Relaxed surfaces of Cs2TlAs7 (P212121)

Miller indices refer to the conventional cell with roughly a = 12.0 Å, b = 7.4 Å, c = 15.0 Å. A slab's termination, or an adsorbate's site, needn't be the most stable one. Unless it was free, the lattice is the bulk crystal's, which may come from another functional.

A (112) slab (84 As, 24 Cs and 12 Tl atoms), relaxed in r2SCAN+rVV10 with the first 56 atoms held:
120
Lattice="14.0925 0 0 -6.2767 19.5618 0 0 0 31.3189" pbc="T T F"
As 7.507 16.306 12.511
As -3.08 17.957 12.514
As 3.435 8.092 12.614
As 5.631 8.978 12.805
Tl 4.31 17.017 12.864
As -2.535 11.256 13.011
As 7.181 7.069 13.334
As 8.569 0.097 13.403
Tl 3.576 11.58 13.391
As -5.276 18.294 13.355
As 5.791 5.151 13.487
As 6.415 1.376 13.62
As 8.557 2.613 13.622
Cs 12.05 1.541 13.872
Cs 0.686 6.008 14.143
As -1.938 9.254 14.142
As 4.748 14.255 14.29
As -1.404 12.835 14.437
As 0.81 11.919 14.837
Cs -0.203 16.954 14.849
As 1.477 2.224 14.866
Cs -4.239 15.045 15.024
As 6.537 12.895 15.214
As 0.217 9.683 15.367
Cs 8.674 9.959 15.487
As 2.89 18.88 15.566
As 3.032 3.743 15.808
Tl -3.221 19.309 15.822
As 5.822 1.229 15.913
As 9.017 2.991 15.914
As 5.155 11.053 15.993
Cs 10.743 6.156 16.054
Cs 4.191 7.584 16.214
As 3.359 14.426 16.206
Cs 6.348 17.352 16.23
Tl 6.229 4.21 16.449
As -1.926 9.892 16.586
As -2.386 12.216 16.574
As 0.094 1.765 16.813
As 8.036 0.989 16.884
As 3.6 12.237 17.332
As 7.104 13.888 17.335
As -0.473 4.022 17.435
As 1.723 4.908 17.626
Tl 0.402 12.948 17.685
As 7.65 7.187 17.832
As 3.273 3 18.155
Tl -0.332 7.511 18.212
As 4.908 14.225 18.176
As -1.615 15.59 18.224
As 1.883 1.082 18.308
As -3.77 16.869 18.441
As -1.627 18.106 18.443
Cs 1.865 17.034 18.693
Cs 10.87 1.939 18.964
As 8.247 5.185 18.963
As 1.55 15.238 8.083
Tl 7.48 15.867 8.468
As 12.462 4.048 8.558
As -1.662 6.575 8.66
As 10.309 5.296 8.778
Cs 1.736 5.519 9.142
As 2.139 13.273 9.219
Cs 4.347 10.043 9.503
As -5.38 18.524 9.504
As 2.53 16.827 9.569
As 5.373 6.29 10
As 4.782 16.02 10.049
Cs 10.223 1.235 10.09
As -3.679 17.04 10.357
Cs -0.33 18.878 10.419
As 4.269 13.747 10.481
Cs -1.39 14.194 10.643
As -0.971 3.361 10.73
As -1.113 7.029 10.931
Tl 6.989 3.789 11.05
As 6.931 7.808 10.963
As 9.799 5.263 11.098
As 9.05 15.168 11.09
Tl 10.271 8.264 11.446
As 7.283 18.525 11.402
Cs 0.571 10.262 11.533
Cs 2.449 1.864 11.574
As 2.104 13.849 11.69
As 1.603 16.159 11.737
Cs 7.811 11.951 11.837
As 12.031 5.071 12.029
As 4.017 5.842 11.961
As 0.457 10.222 19.226
As 8.851 8.736 19.255
As 11.054 7.774 19.567
As 5.529 17.648 19.626
As 2.483 8.934 19.668
Cs 6.08 11.039 19.761
Cs -4.039 12.975 19.817
As 10.45 5.547 20.112
As -1.017 14.798 20.356
Cs 4.84 6.3 20.506
Cs 6.851 1.946 20.598
As 1.325 6.979 20.599
As 6.906 19.301 20.644
As -1.111 18.455 20.719
As -4.303 16.714 20.764
Tl 6.919 15.301 20.876
Cs 0.202 3.451 21.055
Cs 2.201 13.353 21.28
Tl 2.267 0.039 21.377
As 8.34 5.829 21.421
As 7.912 8.167 21.403
As -0.487 10.264 21.416
As 3.998 17.194 21.481
As 3.388 9.835 21.688
As -2.061 16.479 21.724
As 3.253 19.425 21.975
As 11.631 0.867 22.324
As 0.09 8.016 22.337
Tl 10.885 8.273 22.552
As 1.446 9.975 23.011
As 6.937 18.667 23.043
As 5.623 16.695 23.177
